Relaxed surfaces of KAgS (P4/nmm)

Miller indices refer to the conventional cell with roughly a = 4.4 Å, c = 7.3 Å. A slab's termination, or an adsorbate's site, needn't be the most stable one. Unless it was free, the lattice is the bulk crystal's, which may come from another functional.

A (001) slab (4 Ag, 4 K and 4 S atoms), relaxed in r2SCAN+rVV10:
12
Lattice="4.3124 0 0 0 4.3124 0 0 0 28.2325" pbc="T T F"
K 1.078 1.078 7.822
S 3.234 3.234 8.742
Ag 3.234 1.078 10.384
Ag 1.078 3.234 10.384
S 1.078 1.078 12.021
K 3.234 3.234 12.962
K 1.078 1.078 15.27
S 3.234 3.234 16.212
Ag 3.234 1.078 17.848
Ag 1.078 3.234 17.848
S 1.078 1.078 19.491
K 3.234 3.234 20.411

A (110) slab (20 Ag, 20 K and 20 S atoms), relaxed in r2SCAN+rVV10 with the first 32 atoms held:
60
Lattice="7.4961 0 0 0 12.1974 0 0 0 30.8068" pbc="T T F"
K 2.588 0 12.354
S 5.845 0 12.354
S 1.651 3.049 12.354
K 4.908 3.049 12.354
K 2.588 6.099 12.354
S 5.845 6.099 12.354
S 1.651 9.148 12.354
K 4.908 9.148 12.354
Ag 0 1.525 13.879
Ag 0 4.574 13.879
Ag 0 7.623 13.879
Ag 0 10.673 13.879
S 1.651 0 15.403
K 4.908 0 15.403
K 2.588 3.049 15.403
S 5.845 3.049 15.403
S 1.651 6.099 15.403
K 4.908 6.099 15.403
K 2.588 9.148 15.403
S 5.845 9.148 15.403
Ag 0 1.525 16.928
Ag 0 4.574 16.928
Ag 0 7.623 16.928
Ag 0 10.673 16.928
K 2.588 0 18.453
S 5.845 0 18.453
S 1.651 3.049 18.453
K 4.908 3.049 18.453
K 2.588 6.099 18.453
S 5.845 6.099 18.453
S 1.651 9.148 18.453
K 4.908 9.148 18.453
K 2.847 3.281 8.021
S 1.804 0.178 8.139
Ag 7.493 1.675 8.432
Ag 7.407 10.969 8.38
K 2.518 8.995 8.765
K 5.18 6.188 9.038
S 5.753 3.101 9.146
S 5.715 9.416 9.075
S 1.892 6.004 9.275
K 4.645 0.142 9.391
Ag 0.418 4.076 10.172
Ag 0.126 6.78 10.815
Ag 7.439 9.59 10.775
Ag 7.449 1.495 11.149
Ag 0.046 4.543 19.658
Ag 0.057 0.442 20.031
Ag 7.37 9.829 19.992
Ag 7.077 7.124 20.633
K 2.851 3.193 21.416
S 5.603 9.055 21.531
S 1.781 0.269 21.732
S 1.743 6.152 21.661
K 2.316 9.239 21.771
K 4.978 12.046 22.042
Ag 0.089 1.822 22.425
Ag 0.004 4.726 22.374
S 5.693 3.229 22.666
K 4.649 6.331 22.785

A (211) slab (12 Ag, 12 K and 12 S atoms), relaxed in r2SCAN+rVV10 with the first 14 atoms held:
36
Lattice="8.6481 0 0 -4.3472 8.6307 0 0 0 26.4107" pbc="T T F"
K -1.706 5.698 11.16
K 1.706 0.766 11.516
Ag 7.035 0.265 11.805
S 1.969 3.867 12.216
S 0.182 7.99 12.327
Ag -0.538 2.961 12.738
K 4.792 2.46 13.027
K 3.856 6.159 13.383
Ag 0.538 5.658 13.672
S -0.182 0.629 14.084
S -1.969 4.752 14.195
Ag 1.613 8.354 14.606
K -1.706 7.853 14.895
K 1.706 2.921 15.251
K -2.817 7.75 7.524
S 0.126 6.478 8.042
Ag 1.01 4.284 8.128
S 1.918 2.045 8.324
Ag 2.353 6.878 8.76
K 4.659 0.659 9.193
Ag -0.218 2.139 9.398
K 3.867 4.065 9.695
S 4.211 7.174 10.213
S 6.491 2.612 10.619
Ag 1.519 6.112 11.181
Ag 7.129 2.508 15.23
S 2.157 6.007 15.792
S 4.437 1.445 16.197
K 4.781 4.554 16.716
Ag 0.218 6.48 17.013
K 3.989 7.96 17.218
Ag 6.296 1.741 17.651
S -1.918 6.574 18.087
Ag -1.01 4.335 18.283
S -0.126 2.141 18.369
K 2.817 0.87 18.886

A (210) slab (24 Ag, 24 K and 24 S atoms), relaxed in r2SCAN+rVV10 with the first 30 atoms held:
72
Lattice="9.6429 0 0 0 14.9922 0 0 0 27.1315" pbc="T T F"
Ag 4.339 0 11.637
K 9.161 2.588 11.637
S 9.161 5.845 11.637
Ag 4.339 7.496 11.637
K 9.161 10.084 11.637
S 9.161 13.341 11.637
Ag 7.232 0 12.601
S 2.411 1.651 12.601
K 2.411 4.908 12.601
Ag 7.232 7.496 12.601
S 2.411 9.147 12.601
K 2.411 12.404 12.601
Ag 0.482 0 13.566
K 5.304 2.588 13.566
S 5.304 5.845 13.566
Ag 0.482 7.496 13.566
K 5.304 10.084 13.566
S 5.304 13.341 13.566
Ag 3.375 0 14.53
S 8.196 1.651 14.53
K 8.196 4.908 14.53
Ag 3.375 7.496 14.53
S 8.196 9.147 14.53
K 8.196 12.404 14.53
Ag 6.268 0 15.494
K 1.446 2.588 15.494
S 1.446 5.845 15.494
Ag 6.268 7.496 15.494
K 1.446 10.084 15.494
S 1.446 13.341 15.494
Ag 9.43 0.251 7.611
S 1.526 1.865 7.573
K 7.578 10.254 7.575
S 7.738 13.532 7.668
K 4.554 2.526 8.173
K 0.903 4.643 8.377
Ag 2.59 0.024 8.541
S 0.723 9.141 8.485
Ag 2.446 7.475 8.578
S 3.992 5.67 8.701
K 0.682 12.344 8.782
Ag 7.109 0.251 9.211
Ag 5.353 7.546 9.169
K 3.402 10.229 9.822
S 3.475 13.269 9.838
Ag 9.626 7.469 10.01
S 6.375 9.24 10.46
K 6.377 12.514 10.484
K 6.338 4.851 10.703
S 6.222 1.764 10.787
Ag 1.415 14.9 10.98
Ag 9.192 7.404 16.151
S 4.385 9.26 16.345
K 4.27 12.348 16.428
K 4.23 5.017 16.647
S 4.232 1.744 16.672
Ag 0.981 14.965 17.122
K 7.205 2.733 17.309
S 7.132 5.773 17.293
Ag 3.498 7.747 17.92
Ag 5.255 0.049 17.963
K 0.283 4.848 18.349
S 6.615 13.166 18.43
S 0.241 1.645 18.647
Ag 8.017 7.521 18.591
Ag 8.162 14.971 18.553
K 0.061 12.139 18.755
K 6.053 10.023 18.959
S 2.869 6.036 19.464
Ag 1.177 7.747 19.52
K 3.029 2.758 19.556
S 9.081 9.361 19.559

A (001) slab (6 Ag, 6 K and 6 S atoms), relaxed in r2SCAN+rVV10 with the first 6 atoms held:
18
Lattice="4.3124 0 0 0 4.3124 0 0 0 35.7286" pbc="T T F"
K 1.078 1.078 15.276
S 3.234 3.234 16.213
Ag 3.234 1.078 17.864
Ag 1.078 3.234 17.864
S 1.078 1.078 19.515
K 3.234 3.234 20.453
K 1.078 1.078 7.822
S 3.234 3.234 8.742
Ag 3.234 1.078 10.384
Ag 1.078 3.234 10.384
S 1.078 1.078 12.021
K 3.234 3.234 12.962
K 1.078 1.078 22.767
S 3.234 3.234 23.708
Ag 3.234 1.078 25.344
Ag 1.078 3.234 25.344
S 1.078 1.078 26.987
K 3.234 3.234 27.907
